Relaxed structures from a DFT study of the reaction GeH4(g) + H* → GeH3* + H2(g) (exchange with a surface group; the molecule's Ge atom gives one of its own H atoms to the leaving group, and takes the surface's) at a surface Si atom on H-covered Si(110)

They can include metastable forms and reference structures, such as a clean host or a free molecule. Learned potentials proposed many of the starting structures, and made any amorphous part.

A slab (H24Si60), relaxed in r2SCAN+rVV10 with the first 24 atoms held:
84
Lattice="11.5311 0 0 0 10.8716 0 0 0 30" pbc="T T F"
H 0 0.499 6
H 3.844 0.499 6
H 7.687 0.499 6
H 1.922 3.578 6
H 5.766 3.578 6
H 9.609 3.578 6
H 0 5.934 6
H 3.844 5.934 6
H 7.687 5.934 6
H 1.922 9.014 6
H 5.766 9.014 6
H 9.609 9.014 6
Si 0 1.359 7.217
Si 3.844 1.359 7.217
Si 7.687 1.359 7.217
Si 1.922 2.718 7.217
Si 5.766 2.718 7.217
Si 9.609 2.718 7.217
Si 0 6.795 7.217
Si 3.844 6.795 7.217
Si 7.687 6.795 7.217
Si 1.922 8.154 7.217
Si 5.766 8.154 7.217
Si 9.609 8.154 7.217
Si 0 -0.001 9.13
Si 3.843 -0.001 9.13
Si 7.687 -0.001 9.13
Si 1.921 4.078 9.13
Si 5.765 4.078 9.13
Si 9.609 4.078 9.13
Si 0 5.435 9.13
Si 3.843 5.435 9.13
Si 7.687 5.435 9.13
Si 1.921 9.514 9.13
Si 5.765 9.514 9.13
Si 9.609 9.513 9.13
Si -0.001 1.359 11.048
Si 3.843 1.359 11.048
Si 7.686 1.359 11.048
Si 1.921 2.718 11.048
Si 5.765 2.718 11.048
Si 9.608 2.718 11.048
Si -0.001 6.795 11.048
Si 3.843 6.795 11.048
Si 7.686 6.795 11.048
Si 1.921 8.153 11.048
Si 5.765 8.153 11.048
Si 9.608 8.153 11.048
Si 3.843 0 12.967
Si 7.686 0 12.968
Si 11.53 0 12.967
Si 1.921 4.077 12.967
Si 5.764 4.077 12.967
Si 9.608 4.077 12.967
Si 3.843 5.436 12.967
Si 7.686 5.436 12.967
Si 11.53 5.436 12.967
Si 1.921 9.513 12.967
Si 5.765 9.513 12.968
Si 9.608 9.512 12.968
Si 3.842 1.367 14.878
Si 7.686 1.367 14.878
Si 11.529 1.367 14.878
Si 1.92 2.709 14.878
Si 5.764 2.71 14.878
Si 9.608 2.71 14.878
Si 3.842 6.803 14.878
Si 7.686 6.803 14.878
Si 11.53 6.803 14.878
Si 1.92 8.145 14.878
Si 5.764 8.145 14.878
Si 9.608 8.145 14.878
H 3.842 0.493 16.091
H 7.687 0.493 16.091
H 11.529 0.493 16.091
H 1.92 3.583 16.091
H 5.763 3.584 16.091
H 9.608 3.583 16.091
H -0.001 5.929 16.091
H 3.842 5.93 16.092
H 7.686 5.929 16.091
H 1.92 9.019 16.091
H 5.765 9.019 16.091
H 9.607 9.019 16.091

A slab (GeH28Si60), relaxed in r2SCAN+rVV10 with the first 24 atoms held:
89
Lattice="11.5311 0 0 0 10.8716 0 0 0 30" pbc="T T F"
H 0 0.499 6
H 3.844 0.499 6
H 7.687 0.499 6
H 1.922 3.578 6
H 5.766 3.578 6
H 9.609 3.578 6
H 0 5.934 6
H 3.844 5.934 6
H 7.687 5.934 6
H 1.922 9.014 6
H 5.766 9.014 6
H 9.609 9.014 6
Si 0 1.359 7.217
Si 3.844 1.359 7.217
Si 7.687 1.359 7.217
Si 1.922 2.718 7.217
Si 5.766 2.718 7.217
Si 9.609 2.718 7.217
Si 0 6.795 7.217
Si 3.844 6.795 7.217
Si 7.687 6.795 7.217
Si 1.922 8.154 7.217
Si 5.766 8.154 7.217
Si 9.609 8.154 7.217
Si 0.002 -0.001 9.131
Si 3.845 0 9.131
Si 1.922 4.078 9.128
Si 5.767 4.077 9.129
Si 9.61 4.077 9.132
Si 0.001 5.435 9.131
Si 3.846 5.436 9.129
Si 7.688 5.435 9.13
Si 1.922 9.513 9.13
Si 5.768 9.513 9.13
Si 9.61 9.512 9.13
Si 7.689 10.87 9.13
Si 0.002 1.358 11.049
Si 7.689 1.358 11.049
Si 1.923 2.719 11.048
Si 5.767 2.716 11.047
Si 9.612 2.718 11.05
Si 0.003 6.795 11.05
Si 3.846 6.797 11.047
Si 3.845 1.358 11.051
Si 7.689 6.796 11.051
Si 1.924 8.155 11.051
Si 5.768 8.156 11.051
Si 9.612 8.155 11.051
Si 0.002 0 12.972
Si 3.846 0.006 12.976
Si 7.69 0.001 12.972
Si 1.924 4.076 12.966
Si 5.769 4.076 12.965
Si 9.612 4.078 12.97
Si 0.002 5.437 12.97
Si 3.846 5.435 12.965
Si 7.69 5.438 12.97
Si 1.926 9.515 12.973
Si 5.767 9.514 12.972
Si 9.613 9.512 12.972
Si 0.002 1.37 14.881
Si 3.846 1.376 14.889
Si 7.689 1.369 14.883
Si 1.922 2.715 14.881
Si 5.771 2.715 14.88
Si 9.611 2.712 14.883
Si 0.005 6.802 14.883
Si 3.846 6.801 14.875
Si 7.689 6.803 14.884
Si 1.926 8.146 14.884
Si 5.768 8.146 14.883
Si 9.612 8.144 14.884
H 0.003 0.496 16.095
H 3.844 0.497 16.099
H 7.687 0.495 16.096
H 1.912 3.602 16.084
H 5.784 3.603 16.082
H 9.613 3.587 16.095
H 0.007 5.926 16.095
H 3.845 5.922 16.084
H 7.685 5.926 16.096
H 1.931 9.017 16.099
H 5.767 9.018 16.098
H 9.613 9.019 16.097
H 3.842 2.841 18.13
H 2.633 4.989 18.424
H 5.115 4.956 18.407
Ge 3.866 4.195 18.825
H 3.872 3.992 20.333

A slab (GeH26Si60), relaxed in r2SCAN+rVV10 with the first 24 atoms held:
87
Lattice="11.5311 0 0 0 10.8716 0 0 0 30" pbc="T T F"
H 0 0.499 6
H 3.844 0.499 6
H 7.687 0.499 6
H 1.922 3.578 6
H 5.766 3.578 6
H 9.609 3.578 6
H 0 5.934 6
H 3.844 5.934 6
H 7.687 5.934 6
H 1.922 9.014 6
H 5.766 9.014 6
H 9.609 9.014 6
Si 0 1.359 7.217
Si 3.844 1.359 7.217
Si 7.687 1.359 7.217
Si 1.922 2.718 7.217
Si 5.766 2.718 7.217
Si 9.609 2.718 7.217
Si 0 6.795 7.217
Si 3.844 6.795 7.217
Si 7.687 6.795 7.217
Si 1.922 8.154 7.217
Si 5.766 8.154 7.217
Si 9.609 8.154 7.217
Si 0 -0.001 9.129
Si 3.846 0.001 9.13
Si 7.685 0.002 9.131
Si 1.924 4.078 9.128
Si 5.765 4.075 9.139
Si 9.608 4.077 9.129
Si -0.001 5.432 9.127
Si 3.845 5.434 9.129
Si 7.686 5.433 9.128
Si 1.923 9.515 9.129
Si 5.766 9.513 9.131
Si 9.608 9.515 9.128
Si 0.002 1.366 11.042
Si 3.847 1.36 11.049
Si 7.684 1.362 11.05
Si 1.925 2.72 11.045
Si 9.608 2.719 11.049
Si 3.844 6.793 11.047
Si 7.687 6.791 11.046
Si 11.529 6.79 11.044
Si 1.919 8.148 11.042
Si 5.766 8.149 11.048
Si 9.609 8.15 11.043
Si 5.765 2.725 11.072
Si 0.002 0.009 12.957
Si 1.921 4.076 12.967
Si 5.763 4.089 13.006
Si 9.609 4.076 12.971
Si -0.001 5.436 12.968
Si 3.839 5.441 12.972
Si 7.692 5.441 12.972
Si 1.915 9.511 12.956
Si 5.768 9.502 12.971
Si 9.617 9.523 12.95
Si 3.841 10.855 12.955
Si 7.687 10.866 12.96
Si 3.842 1.348 14.857
Si 7.678 1.359 14.869
Si 11.529 1.367 14.875
Si 1.925 2.703 14.872
Si 5.756 2.7 14.912
Si 9.601 2.704 14.879
Si 0.003 6.81 14.874
Si 3.836 6.813 14.878
Si 7.717 6.824 14.868
Si 5.773 8.137 14.89
Si 1.919 8.158 14.872
Si 9.627 8.172 14.862
H 0.001 0.487 16.083
H 3.842 0.487 16.08
H 7.678 0.49 16.085
H 1.927 3.577 16.084
H 9.594 3.576 16.094
H 3.797 5.936 16.087
H 11.524 5.944 16.092
H 7.785 5.956 16.079
H 1.915 9.035 16.083
H 5.771 9.018 16.098
H 9.625 9.044 16.076
Ge 5.634 3.647 17.106
H 6.073 5.097 17.244
H 4.196 3.532 17.61
H 6.52 2.785 18.007
